Relaxed structures from a DFT study of SH on N's site in free-standing monolayer h-BN

They can include metastable forms and reference structures, such as a clean host or a free molecule. Learned potentials proposed many of the starting structures, and made any amorphous part.

A slab (B81HN80S, charge +2), relaxed in r2SCAN+rVV10:
163
Lattice="22.4948 0 0 -11.2474 19.4811 0 0 0 16" pbc="T T F"
B 11.248 2.167 6.45
N 11.248 3.608 6.414
B 10.001 4.332 6.412
B 12.495 4.332 6.414
N 9.998 5.773 6.382
N 12.497 5.773 6.384
B 8.752 6.496 6.404
B 11.248 6.495 6.367
B 13.743 6.496 6.408
N 8.748 7.937 6.388
N 11.248 7.937 6.355
N 13.747 7.937 6.39
B 7.502 8.659 6.427
B 9.999 8.658 6.368
B 12.496 8.658 6.368
B 14.993 8.659 6.428
N 7.499 10.101 6.43
N 9.998 10.101 6.382
N 12.497 10.101 6.382
N 14.996 10.101 6.429
B 8.749 10.819 6.418
B 11.248 10.818 6.398
B 13.746 10.819 6.417
B 10 0.002 6.505
B 12.495 0.002 6.508
N 9.999 1.444 6.475
N 12.497 1.444 6.478
B 8.757 2.168 6.497
B 13.739 2.168 6.503
N 8.749 3.609 6.46
N 13.746 3.609 6.466
B 7.509 4.335 6.504
B 14.986 4.335 6.51
N 7.5 5.773 6.465
N 14.995 5.773 6.47
B 6.259 6.5 6.516
B 16.236 6.5 6.521
N 6.25 7.938 6.482
N 16.245 7.938 6.485
B 5.007 8.664 6.531
B 17.489 8.664 6.532
N -5 10.102 6.509
N 5 10.102 6.51
B -3.751 10.824 6.542
B 3.752 10.824 6.545
B 6.251 10.821 6.474
B 16.244 10.821 6.472
N -6.248 12.264 6.493
N -3.75 12.265 6.533
N 3.75 12.265 6.537
N 6.249 12.264 6.497
N 8.748 12.264 6.464
N 11.248 12.264 6.451
N 13.747 12.264 6.461
B -4.999 12.984 6.525
B -2.5 12.987 6.545
B 2.5 12.987 6.549
B 4.999 12.984 6.53
B 7.497 12.978 6.508
B 9.997 12.975 6.496
B 12.498 12.975 6.494
B 14.998 12.978 6.504
N -2.5 14.431 6.544
N 0 14.43 6.538
N 2.501 14.431 6.548
B -1.249 15.152 6.537
B 1.25 15.152 6.54
N -1.25 16.596 6.532
N 1.251 16.596 6.535
B 0 17.317 6.522
N -2.5 18.761 6.547
N 0 18.761 6.504
B 7.507 0.002 6.601
B 14.988 0.002 6.609
N 7.504 1.445 6.576
N 14.992 1.445 6.584
N 6.254 3.611 6.61
N 16.241 3.611 6.619
N 5.004 5.776 6.625
N 17.491 5.776 6.632
N -3.753 7.941 6.618
N 3.754 7.941 6.616
B -2.505 8.666 6.649
B 2.506 8.666 6.648
N -2.5 10.1 6.594
N 0 10.099 6.635
N 2.5 10.1 6.595
B -1.251 10.826 6.597
B 1.251 10.826 6.598
N -1.25 12.265 6.562
N 1.25 12.265 6.564
B 0 12.988 6.555
N -7.497 14.425 6.577
N -5 14.431 6.56
N 5.001 14.431 6.567
N 7.497 14.425 6.583
N 9.997 14.424 6.597
N 12.498 14.424 6.595
B -6.245 15.143 6.606
B -3.747 15.15 6.563
B 3.748 15.15 6.57
B 6.246 15.143 6.613
B 8.742 15.127 6.65
B 13.753 15.127 6.645
N -3.751 16.596 6.589
N 3.751 16.596 6.596
B -2.496 17.317 6.555
B 2.497 17.317 6.561
N 2.501 18.761 6.553
B 6.274 2.172 6.654
B 16.221 2.172 6.662
B 5.024 4.344 6.695
B 17.471 4.344 6.703
B 3.769 6.512 6.683
B 18.727 6.512 6.687
N -1.251 7.937 6.74
N 1.251 7.937 6.739
B 0 8.667 6.708
B 11.248 15.123 6.672
N -6.249 16.595 6.691
N 6.25 16.594 6.698
B -4.991 17.312 6.658
B 4.992 17.312 6.667
N -4.999 18.761 6.69
N 4.999 18.761 6.698
B 5.022 -0.002 6.815
B 17.473 -0.002 6.824
N 5.019 1.445 6.802
N 17.476 1.445 6.812
N -2.511 5.789 6.837
N 2.512 5.789 6.833
N -8.739 16.577 6.792
N 8.74 16.577 6.797
B -7.485 17.297 6.812
B 7.486 17.297 6.819
N 3.766 3.617 6.885
N 18.729 3.617 6.892
B -1.26 6.515 6.858
B 1.26 6.515 6.857
N 11.248 16.576 6.86
B 9.979 17.246 6.948
B 12.517 17.246 6.945
N -7.493 18.757 6.947
B 3.82 2.182 6.961
B 18.675 2.182 6.969
B 2.551 4.381 6.977
B 19.944 4.381 6.982
N 0 5.777 6.988
N 7.494 18.757 6.955
B 0 4.382 7.216
B -8.7 19.453 7.187
B 8.701 19.452 7.192
N 2.568 1.445 7.268
N 19.927 1.445 7.274
N -1.287 3.663 7.287
N 1.288 3.663 7.284
N -9.967 18.697 7.257
N 9.968 18.697 7.26
B 1.511 2.312 7.517
B 20.985 2.312 7.52
B 11.248 19.179 7.503
S 0.002 1.436 8.29
H 0.003 1.426 9.645

A slab (B81HN80S), relaxed in r2SCAN+rVV10:
163
Lattice="22.4948 0 0 -11.2474 19.4811 0 0 0 16" pbc="T T F"
S 0.088 1.494 6.692
B 21.144 2.245 7.584
B 11.266 19.353 7.583
N 19.974 1.452 7.81
N 9.995 18.736 7.809
B 8.745 19.479 7.84
N -1.256 3.624 7.947
N -9.986 18.745 7.945
B 18.731 2.171 8.021
B 9.996 17.3 8.02
N 7.504 18.762 7.999
B 17.497 0.001 8.088
N 17.493 1.444 8.109
N 18.741 3.612 8.095
B -2.506 4.342 8.1
N 8.748 16.591 8.109
N 11.249 16.588 8.093
B -9.99 17.304 8.098
B 7.5 17.316 8.088
B 2.508 0.007 8.165
B 14.999 0.001 8.225
N 14.997 1.443 8.237
B 16.243 2.166 8.194
N 16.245 3.608 8.227
B 0.011 4.332 8.167
B 17.492 4.332 8.199
N -2.502 5.775 8.221
N -0.002 5.776 8.223
B -1.249 6.497 8.237
N 7.499 14.43 8.24
N 9.998 14.428 8.228
B 8.748 15.148 8.195
B 11.249 15.147 8.198
B 6.251 15.153 8.228
N -8.746 16.591 8.219
N 3.753 16.597 8.25
N 6.252 16.597 8.169
B -7.494 17.315 8.235
B 5.001 17.317 8.192
N -7.496 18.755 8.221
N 5.003 18.761 8.168
B 5.001 -0.001 8.287
B 7.499 -0.001 8.333
B 9.999 0 8.339
B 12.499 0 8.304
N 2.512 1.428 8.34
N 5.002 1.44 8.31
N 7.5 1.442 8.343
N 9.999 1.442 8.348
N 12.499 1.443 8.313
B 3.746 2.158 8.337
B 6.248 2.163 8.34
B 11.248 2.164 8.341
B 13.746 2.165 8.288
N 1.244 3.625 8.34
N 13.747 3.607 8.31
B 2.493 4.329 8.338
B 12.496 4.329 8.346
B 14.995 4.33 8.288
N 2.499 5.776 8.311
N 14.996 5.772 8.321
N 17.495 5.773 8.263
B -3.751 6.496 8.27
B 1.25 6.495 8.29
B 3.748 6.494 8.343
B 16.245 6.494 8.312
N -3.75 7.938 8.316
N -1.25 7.939 8.291
N 1.249 7.939 8.318
N 3.749 7.938 8.349
N 16.246 7.936 8.346
B -4.999 8.659 8.344
B -2.499 8.659 8.319
B 0.001 8.66 8.316
B 2.5 8.659 8.34
N -2.499 10.102 8.349
N 0.001 10.103 8.341
N 2.5 10.103 8.348
B 1.251 10.824 8.347
B 3.75 10.824 8.347
B 6.249 10.823 8.347
B 8.748 10.822 8.349
N 1.252 12.268 8.348
N 3.751 12.268 8.333
N 6.25 12.267 8.319
N 8.748 12.265 8.313
N 11.247 12.265 8.322
N 13.747 12.265 8.346
B -7.498 12.986 8.342
B 2.501 12.989 8.333
B 5 12.989 8.31
B 7.499 12.986 8.292
B 9.998 12.985 8.29
B 12.497 12.985 8.312
N -7.498 14.429 8.314
N -4.998 14.43 8.346
N 0.002 14.431 8.346
N 2.502 14.432 8.316
N 5.002 14.433 8.274
N 12.497 14.428 8.262
B -8.746 15.148 8.268
B -6.247 15.151 8.316
B -3.747 15.152 8.346
B -1.248 15.152 8.349
B 1.252 15.153 8.325
B 3.751 15.153 8.279
N -6.247 16.593 8.287
N -3.747 16.594 8.336
N -1.247 16.595 8.343
N 1.253 16.596 8.313
B -4.997 17.316 8.311
B -2.497 17.316 8.341
B 0.002 17.317 8.328
B 2.502 17.317 8.277
N -4.997 18.757 8.313
N -2.497 18.759 8.34
N 0.003 18.76 8.326
N 2.503 18.76 8.27
B 8.748 2.164 8.355
N 3.747 3.606 8.372
N 6.248 3.606 8.366
N 8.748 3.607 8.37
N 11.248 3.607 8.356
B 4.993 4.325 8.37
B 7.496 4.327 8.375
B 9.996 4.328 8.371
N 4.997 5.771 8.368
N 7.497 5.771 8.384
N 9.997 5.771 8.382
N 12.497 5.771 8.365
B 6.246 6.492 8.377
B 8.746 6.492 8.384
B 11.246 6.493 8.379
B 13.746 6.493 8.355
N 6.248 7.936 8.373
N 8.747 7.936 8.383
N 11.247 7.936 8.385
N 13.746 7.936 8.373
B 4.998 8.658 8.361
B 7.497 8.657 8.374
B 9.997 8.657 8.38
B 12.496 8.657 8.38
B 14.996 8.658 8.366
N -4.999 10.101 8.363
N 4.999 10.102 8.355
N 7.498 10.101 8.361
N 9.997 10.101 8.367
N 12.497 10.101 8.373
N 14.996 10.101 8.373
B -6.248 10.822 8.368
B -3.749 10.823 8.361
B -1.249 10.824 8.35
B 11.247 10.822 8.356
B 13.747 10.822 8.366
N -6.248 12.265 8.362
N -3.748 12.266 8.366
N -1.248 12.267 8.358
B -4.998 12.987 8.36
B -2.498 12.988 8.361
B 0.002 12.988 8.352
N -2.498 14.431 8.357
B 1.244 2.161 8.502
H 0.458 1.707 9.308

A slab (B81HN80S, charge +1, net moment 1 μB), relaxed in r2SCAN+rVV10:
163
Lattice="22.4948 0 0 -11.2474 19.4811 0 0 0 16" pbc="T T F"
S 0.112 1.508 6.745
B 21.12 2.258 7.577
B 11.266 19.325 7.577
N 19.968 1.454 7.773
N 9.993 18.73 7.773
B 8.738 19.475 7.805
N -1.266 3.636 7.913
N -9.981 18.731 7.912
B 18.719 2.175 8.001
B 9.994 17.288 8.001
N 7.503 18.762 7.971
B 17.493 0.001 8.068
N 17.49 1.445 8.093
N 18.737 3.614 8.091
B -0.003 4.35 8.086
B 19.974 4.351 8.088
N 8.747 16.588 8.093
N 11.249 16.584 8.091
B 7.498 17.313 8.068
B 12.506 17.286 8.087
B -8.731 19.468 8.085
B 14.998 0.001 8.221
N 2.525 1.428 8.191
N 14.996 1.444 8.24
B 3.766 2.156 8.24
B 16.239 2.168 8.195
N 1.25 3.637 8.192
N 16.243 3.609 8.24
B 2.501 4.348 8.241
B 17.486 4.335 8.211
N -2.505 5.78 8.218
N -0.004 5.781 8.184
B -1.257 6.506 8.227
N 7.499 14.429 8.241
N 9.998 14.426 8.241
B 8.748 15.143 8.196
B 11.248 15.139 8.21
B 6.251 15.152 8.222
N -8.743 16.585 8.217
N 3.753 16.597 8.243
N 6.253 16.597 8.156
B -7.491 17.303 8.225
B 5.001 17.317 8.181
N -7.493 18.751 8.182
N 5.003 18.762 8.155
B -6.238 19.477 8.249
B 10.002 -0.001 8.336
B 12.501 0.001 8.305
N 5.01 1.439 8.253
N 7.503 1.442 8.321
N 10 1.443 8.343
N 12.499 1.443 8.317
B 1.258 2.169 8.317
B 6.258 2.162 8.298
B 8.754 2.165 8.342
B 11.25 2.164 8.342
B 13.746 2.166 8.296
N 3.747 3.606 8.275
N 6.249 3.606 8.317
N 13.746 3.608 8.325
B 5.004 4.332 8.304
B 7.502 4.328 8.347
B 14.993 4.331 8.309
N 2.501 5.783 8.255
N 4.998 5.772 8.318
N 14.995 5.772 8.349
N 17.492 5.774 8.286
B 1.251 6.504 8.25
B 3.752 6.502 8.3
B 6.25 6.497 8.348
B 16.242 6.496 8.343
B 18.736 6.501 8.286
N -3.752 7.94 8.341
N -1.252 7.941 8.295
N 1.249 7.94 8.299
N 3.75 7.941 8.323
B -2.503 8.663 8.337
B -0.002 8.664 8.312
B 2.501 8.664 8.322
B 5.002 8.663 8.344
N 0 10.103 8.344
N 2.5 10.104 8.338
N 5 10.103 8.346
B 1.252 10.826 8.345
B 3.751 10.826 8.339
B 6.25 10.825 8.345
N 1.251 12.267 8.348
N 3.751 12.268 8.328
N 6.25 12.267 8.319
N 8.748 12.264 8.327
N 11.247 12.263 8.35
B 2.502 12.99 8.33
B 5.002 12.989 8.307
B 7.499 12.985 8.298
B 9.998 12.982 8.309
B 12.497 12.982 8.343
N -7.497 14.426 8.34
N 0.002 14.431 8.35
N 2.503 14.432 8.312
N 5.002 14.433 8.27
N 12.497 14.426 8.286
B -6.246 15.146 8.336
B 13.749 15.14 8.285
B 1.253 15.154 8.325
B 3.752 15.153 8.274
N -6.246 16.59 8.293
N -3.747 16.594 8.342
N -1.247 16.595 8.346
N 1.253 16.596 8.311
B -4.995 17.311 8.31
B -2.495 17.316 8.343
B 0.004 17.316 8.329
B 2.502 17.317 8.273
N -4.996 18.757 8.296
N -2.496 18.759 8.336
N 0.003 18.76 8.326
N 2.503 18.761 8.268
B -3.743 19.479 8.319
N 8.748 3.607 8.355
N 11.248 3.607 8.361
B 9.999 4.329 8.37
B 12.497 4.33 8.359
N 7.497 5.771 8.362
N 9.997 5.771 8.386
N 12.496 5.772 8.384
B 8.75 6.494 8.381
B 11.247 6.493 8.394
B 13.744 6.494 8.382
N 6.249 7.937 8.357
N 8.747 7.936 8.387
N 11.246 7.936 8.404
N 13.745 7.936 8.404
N 16.245 7.937 8.382
B 7.499 8.659 8.371
B 9.997 8.658 8.395
B 12.496 8.657 8.408
B 14.994 8.657 8.403
B 17.492 8.661 8.377
N -5 10.102 8.398
N -2.5 10.103 8.369
N 7.498 10.101 8.363
N 9.997 10.1 8.385
N 12.496 10.1 8.404
N 14.996 10.1 8.411
B -6.249 10.822 8.405
B -3.75 10.823 8.389
B -1.251 10.826 8.363
B 8.749 10.822 8.361
B 11.247 10.82 8.383
B 13.745 10.82 8.403
N -6.248 12.264 8.397
N -3.749 12.266 8.392
N -1.249 12.267 8.372
N 13.746 12.264 8.382
B -4.999 12.985 8.388
B -2.498 12.988 8.38
B 0.001 12.989 8.357
B 14.997 12.982 8.376
N -4.997 14.429 8.368
N -2.498 14.43 8.371
B -3.747 15.149 8.361
B -1.248 15.152 8.356
H 0.571 1.772 9.255

A slab (B81HN80S, charge +1, net moment 1 μB), relaxed in r2SCAN+rVV10:
163
Lattice="22.4948 0 0 -11.2474 19.4811 0 0 0 16" pbc="T T F"
N 12.497 1.444 6.747
B 11.248 2.165 6.739
N 11.247 3.608 6.727
B 9.998 4.329 6.732
B 12.496 4.33 6.729
N 9.997 5.771 6.72
N 12.497 5.772 6.72
B 8.749 6.494 6.732
B 11.247 6.494 6.713
B 13.745 6.494 6.734
N 8.747 7.935 6.72
N 11.247 7.936 6.71
N 13.747 7.937 6.728
B 7.499 8.658 6.731
B 9.998 8.658 6.713
B 12.497 8.658 6.719
B 14.995 8.658 6.746
N 7.498 10.1 6.726
N 9.998 10.101 6.72
N 12.497 10.101 6.728
N 14.997 10.101 6.747
B 6.25 10.822 6.739
B 8.749 10.821 6.729
B 11.248 10.82 6.735
B 13.746 10.821 6.746
N 6.25 12.265 6.747
B 7.501 0 6.844
B 9.998 0 6.765
B 12.498 0.001 6.757
B 14.996 0.001 6.814
N 7.499 1.443 6.831
N 9.997 1.443 6.753
N 14.996 1.444 6.807
B 8.751 2.165 6.777
B 13.744 2.166 6.765
N 8.746 3.607 6.76
N 13.747 3.608 6.752
N 16.246 3.609 6.848
B 7.5 4.329 6.797
B 14.993 4.331 6.784
N 7.496 5.771 6.77
N 14.997 5.773 6.767
B 6.25 6.495 6.797
B 16.243 6.496 6.799
N -3.749 7.937 6.847
N 3.75 7.937 6.83
N 6.248 7.935 6.76
N 16.247 7.937 6.775
B -5.001 8.66 6.796
B 2.501 8.66 6.844
B 5.001 8.66 6.777
N -4.999 10.101 6.777
N -2.499 10.099 6.81
N 0 10.098 6.824
N 2.499 10.099 6.794
N 4.999 10.1 6.753
B -6.249 10.822 6.764
B -3.75 10.822 6.787
B -1.25 10.823 6.804
B 1.251 10.823 6.796
B 3.75 10.823 6.764
N -6.249 12.266 6.777
N -3.749 12.265 6.779
N -1.25 12.264 6.78
N 1.25 12.264 6.771
N 3.75 12.265 6.755
N 8.749 12.265 6.753
N 11.248 12.265 6.767
N 13.747 12.266 6.775
B -7.498 12.984 6.796
B -4.999 12.987 6.787
B -2.499 12.987 6.779
B 0 12.987 6.771
B 2.5 12.987 6.761
B 5 12.987 6.757
B 7.499 12.984 6.765
B 9.999 12.983 6.785
B 12.498 12.983 6.8
N -7.498 14.43 6.848
N -5.001 14.432 6.811
N -2.5 14.431 6.78
N 0 14.43 6.763
N 2.501 14.431 6.761
N 5.001 14.431 6.776
N 7.5 14.429 6.807
N 10 14.429 6.849
B -3.749 15.151 6.805
B -1.25 15.152 6.771
B 1.251 15.152 6.761
B 3.75 15.152 6.776
B 6.25 15.15 6.814
N -3.752 16.596 6.825
N -1.251 16.596 6.771
N 1.251 16.596 6.761
N 3.752 16.596 6.793
B -2.499 17.317 6.796
B 0.001 17.317 6.761
B 2.5 17.317 6.776
B 4.999 17.316 6.844
N -2.501 18.76 6.795
N 0 18.76 6.755
N 2.502 18.761 6.776
B 6.258 2.165 6.903
B 16.238 2.168 6.866
N 6.247 3.607 6.878
B 17.488 4.335 6.918
N 4.998 5.771 6.878
N 17.495 5.773 6.87
B 3.754 6.501 6.902
B 18.739 6.5 6.907
N -1.249 7.933 6.919
N 1.249 7.933 6.915
B -2.5 8.659 6.856
B -0.001 8.66 6.888
N 12.498 14.429 6.871
B 8.747 15.142 6.867
B 11.249 15.141 6.919
B 13.749 15.143 6.908
B -6.248 15.151 6.857
N -6.251 16.597 6.92
N 6.253 16.597 6.868
B -4.997 17.315 6.889
N -5.002 18.76 6.917
N 5.003 18.761 6.868
B 5.007 -0.001 7.036
B 17.49 0 6.965
N 5.009 1.442 7.025
N 17.49 1.445 6.962
B 5.005 4.332 6.958
N -2.502 5.778 7.023
N 2.504 5.781 7.024
B -1.251 6.5 7.031
B 1.254 6.501 7.035
N -8.744 16.589 7.024
N 8.747 16.588 6.963
B -7.494 17.312 7.033
B 7.496 17.311 6.965
B 18.714 2.173 7.103
N 3.755 3.61 7.148
N 18.74 3.613 7.06
N 11.25 16.587 7.061
B 9.989 17.284 7.103
N 7.501 18.761 7.064
B 3.787 2.163 7.22
B 2.518 4.362 7.22
B 19.975 4.352 7.155
N 0.001 5.771 7.153
B 12.507 17.287 7.156
N -7.499 18.76 7.154
N 19.958 1.447 7.342
N 9.983 18.725 7.342
B 8.727 19.469 7.274
N -1.273 3.639 7.438
B 0.006 4.356 7.407
N -9.982 18.723 7.439
B -8.721 19.473 7.408
N 2.563 1.439 7.534
N 1.278 3.665 7.533
B 21.082 2.248 7.666
B 11.238 19.297 7.667
B 1.536 2.33 8.137
S -0.075 1.399 8.633
H 1.981 2.588 9.29

A slab (B81HN80S, charge +1, net moment 1 μB), relaxed in HSE06:
163
Lattice="22.4557 0 0 -11.2278 19.4472 0 0 0 16" pbc="T T F"
S 0.097 1.497 6.778
B 21.065 2.257 7.597
B 11.239 19.275 7.597
N 19.925 1.449 7.796
N 9.97 18.692 7.795
B 8.715 19.437 7.831
N -1.27 3.632 7.915
N -9.965 18.692 7.914
B 18.678 2.171 8.028
B 9.972 17.251 8.027
N 7.487 18.728 7.998
B 17.457 0 8.094
N 2.528 1.428 8.136
N 17.455 1.442 8.122
N 1.253 3.636 8.136
N 18.701 3.607 8.118
B 19.931 4.348 8.102
B -0.012 4.35 8.063
N 8.729 16.556 8.121
N 11.227 16.552 8.117
B 12.483 17.248 8.1
B 7.481 17.279 8.094
B -8.714 19.423 8.062
B 14.968 0 8.238
N 5.004 1.436 8.243
B 1.281 2.18 8.223
B 3.773 2.156 8.212
B 16.205 2.164 8.224
N 3.74 3.6 8.247
B 2.506 4.35 8.213
B 17.45 4.328 8.24
N -2.504 5.771 8.227
N -0.006 5.77 8.174
N 2.498 5.776 8.244
B -1.259 6.497 8.226
B 1.248 6.496 8.239
B 6.237 15.123 8.238
B 8.729 15.113 8.223
B 11.226 15.109 8.239
N -8.729 16.553 8.225
N 3.744 16.567 8.245
N 6.239 16.567 8.175
B -7.478 17.269 8.224
B 4.988 17.285 8.195
N -7.481 18.717 8.172
N 4.992 18.728 8.175
B -6.226 19.441 8.237
B 9.983 -0.001 8.328
B 12.476 0 8.307
N 7.49 1.439 8.315
N 9.982 1.44 8.342
N 12.475 1.44 8.327
N 14.967 1.441 8.263
B 6.252 2.159 8.291
B 8.739 2.161 8.341
B 13.719 2.162 8.316
N 6.238 3.6 8.312
N 16.212 3.602 8.272
B 5.002 4.328 8.292
B 7.491 4.323 8.348
B 14.963 4.324 8.338
N 4.99 5.763 8.312
N 17.46 5.764 8.311
B 3.749 6.496 8.293
B 6.242 6.487 8.349
B 18.699 6.492 8.301
N -3.748 7.926 8.349
N -1.252 7.927 8.289
N 1.246 7.926 8.286
N 3.744 7.928 8.316
B -2.502 8.649 8.334
B 2.496 8.65 8.31
B 4.994 8.648 8.342
B -0.004 8.65 8.3
N -0.002 10.085 8.325
N 2.495 10.085 8.323
N 4.99 10.085 8.344
B -1.25 10.807 8.343
B 1.247 10.807 8.325
B 3.743 10.807 8.329
N -1.248 12.245 8.346
N 1.247 12.245 8.325
N 3.743 12.245 8.319
N 6.237 12.244 8.328
B -0.001 12.966 8.331
B 2.495 12.966 8.313
B 4.99 12.965 8.308
B 7.484 12.96 8.317
B 9.979 12.957 8.338
N -7.485 14.399 8.347
N -2.495 14.404 8.346
N 0 14.405 8.323
N 2.496 14.406 8.297
N 4.991 14.406 8.274
N 7.484 14.402 8.263
N 9.978 14.4 8.271
N 12.474 14.399 8.31
B -6.236 15.117 8.333
B -3.742 15.122 8.342
B -1.247 15.124 8.33
B 1.248 15.126 8.305
B 3.742 15.125 8.271
B 13.725 15.109 8.299
N -6.237 16.56 8.288
N -3.743 16.564 8.324
N -1.247 16.565 8.323
N 1.249 16.566 8.296
B -4.986 17.279 8.298
B -2.492 17.284 8.323
B 0.001 17.286 8.312
B 2.495 17.286 8.27
N -4.988 18.724 8.285
N -2.494 18.726 8.322
N 0.001 18.726 8.317
N 2.496 18.727 8.273
B -3.736 19.445 8.308
B 11.229 2.161 8.35
N 8.733 3.601 8.36
N 11.227 3.601 8.375
N 13.72 3.601 8.35
B 9.982 4.322 8.381
B 12.473 4.322 8.381
N 7.484 5.761 8.367
N 9.979 5.761 8.402
N 12.473 5.761 8.408
N 14.967 5.762 8.378
B 8.735 6.483 8.393
B 11.227 6.482 8.416
B 13.719 6.483 8.409
B 16.21 6.485 8.368
N 6.237 7.923 8.361
N 8.731 7.922 8.402
N 11.226 7.921 8.428
N 13.72 7.922 8.43
N 16.214 7.923 8.402
B 7.487 8.644 8.382
B 9.98 8.642 8.416
B 12.473 8.642 8.433
B 14.966 8.643 8.424
B 17.459 8.646 8.387
N -4.993 10.084 8.4
N -2.498 10.085 8.358
N 7.484 10.083 8.376
N 9.978 10.082 8.409
N 12.473 10.082 8.43
N 14.968 10.082 8.428
B -3.746 10.805 8.381
B 6.239 10.805 8.351
B 8.732 10.801 8.382
B 11.226 10.8 8.409
B 13.72 10.8 8.424
B 16.215 10.802 8.413
N -6.239 12.242 8.4
N -3.744 12.244 8.377
N 8.731 12.242 8.351
N 11.226 12.241 8.378
N 13.721 12.241 8.401
B -4.991 12.961 8.38
B -2.496 12.964 8.357
B 12.474 12.956 8.367
B 14.97 12.957 8.386
N -4.991 14.402 8.357
H 0.639 1.809 9.222

A slab (B81HN80S), relaxed in HSE06:
163
Lattice="22.4557 0 0 -11.2278 19.4472 0 0 0 16" pbc="T T F"
S 0.092 1.493 6.706
B 21.105 2.243 7.585
B 11.247 19.317 7.585
N 19.938 1.45 7.804
N 9.977 18.702 7.804
B 8.729 19.445 7.835
N -1.256 3.62 7.94
N -9.969 18.71 7.941
B 18.697 2.167 8.015
B 9.978 17.269 8.015
N 7.49 18.73 7.993
B 17.466 0.001 8.08
N 17.461 1.442 8.102
N 18.707 3.606 8.089
B -2.504 4.335 8.092
N 8.732 16.561 8.102
N 11.229 16.559 8.09
B -9.973 17.272 8.093
B 7.487 17.286 8.081
B 2.505 0.006 8.151
B 14.972 0.001 8.211
N 14.97 1.441 8.224
B 16.214 2.163 8.185
N 16.216 3.602 8.218
B 0.011 4.327 8.151
B 17.461 4.325 8.19
N -2.499 5.766 8.21
N -0.003 5.767 8.207
B -1.248 6.487 8.222
N 4.992 14.407 8.249
N 7.486 14.405 8.224
N 9.98 14.403 8.218
B 6.239 15.126 8.211
B 8.732 15.121 8.185
B 11.228 15.12 8.191
N -8.731 16.56 8.21
N 3.746 16.568 8.227
N 6.241 16.569 8.157
B -7.481 17.284 8.222
B 4.992 17.287 8.178
N -7.482 18.721 8.207
N 2.498 18.728 8.248
N 4.994 18.728 8.157
B 4.992 -0.001 8.266
B 7.486 -0.001 8.304
B 9.981 0 8.306
B 12.477 0 8.277
N 2.508 1.425 8.313
N 4.994 1.437 8.286
N 7.487 1.439 8.312
N 9.981 1.44 8.314
N 12.476 1.44 8.287
B 3.74 2.154 8.312
B 6.237 2.159 8.311
B 8.732 2.16 8.321
B 11.227 2.16 8.309
B 13.722 2.161 8.268
N 1.241 3.62 8.313
N 3.74 3.6 8.343
N 6.236 3.6 8.332
N 8.732 3.6 8.332
N 11.227 3.601 8.321
N 13.722 3.601 8.287
B 2.488 4.322 8.312
B 4.984 4.318 8.338
B 7.482 4.32 8.338
B 9.978 4.32 8.334
B 12.474 4.321 8.315
B 14.968 4.322 8.271
N 2.494 5.767 8.286
N 4.988 5.761 8.333
N 7.483 5.761 8.344
N 9.979 5.761 8.342
N 12.474 5.761 8.329
N 14.969 5.762 8.299
N 17.463 5.763 8.251
B -3.746 6.486 8.256
B 1.248 6.484 8.267
B 3.741 6.483 8.312
B 6.234 6.48 8.338
B 8.73 6.481 8.345
B 11.226 6.481 8.34
B 13.721 6.482 8.324
B 16.216 6.483 8.293
N -3.744 7.924 8.295
N -1.249 7.926 8.268
N 1.246 7.926 8.29
N 3.742 7.925 8.313
N 6.236 7.922 8.333
N 8.731 7.922 8.343
N 11.226 7.922 8.344
N 13.722 7.922 8.337
N 16.217 7.923 8.32
B -4.992 8.644 8.317
B -2.496 8.645 8.293
B 0 8.645 8.287
B 2.495 8.644 8.305
B 4.989 8.643 8.322
B 7.483 8.642 8.334
B 9.978 8.642 8.34
B 12.474 8.642 8.341
B 14.969 8.643 8.334
N -4.991 10.084 8.33
N -2.495 10.085 8.314
N 0 10.086 8.304
N 2.495 10.086 8.308
N 4.99 10.085 8.315
N 7.484 10.083 8.322
N 9.979 10.083 8.33
N 12.474 10.083 8.337
N 14.97 10.083 8.339
B -6.238 10.803 8.335
B -3.743 10.804 8.325
B -1.247 10.805 8.312
B 1.248 10.805 8.306
B 3.743 10.805 8.307
B 6.237 10.804 8.31
B 8.732 10.802 8.315
B 11.227 10.802 8.324
B 13.722 10.803 8.334
N -6.238 12.244 8.33
N -3.742 12.245 8.327
N -1.247 12.246 8.316
N 1.249 12.246 8.305
N 3.744 12.246 8.295
N 6.238 12.245 8.288
N 8.732 12.244 8.288
N 11.227 12.243 8.299
N 13.722 12.243 8.32
B -7.485 12.963 8.317
B -4.99 12.964 8.325
B -2.494 12.965 8.32
B 0.001 12.966 8.308
B 2.496 12.966 8.293
B 4.991 12.966 8.278
B 7.485 12.963 8.268
B 9.98 12.962 8.271
B 12.475 12.962 8.293
N -7.485 14.403 8.295
N -4.989 14.404 8.314
N -2.494 14.405 8.316
N 0.002 14.406 8.303
N 2.497 14.407 8.279
N 12.475 14.403 8.252
B -8.731 15.121 8.256
B -6.236 15.124 8.293
B -3.741 15.125 8.311
B -1.246 15.126 8.308
B 1.249 15.126 8.287
B 3.744 15.127 8.251
N -6.236 16.563 8.268
N -3.741 16.565 8.303
N -1.245 16.566 8.304
N 1.25 16.567 8.279
B -4.988 17.285 8.286
B -2.493 17.286 8.305
B 0.002 17.287 8.293
B 2.497 17.287 8.251
N -4.988 18.724 8.289
N -2.493 18.726 8.307
N 0.002 18.727 8.294
B 1.238 2.155 8.467
H 0.468 1.71 9.294
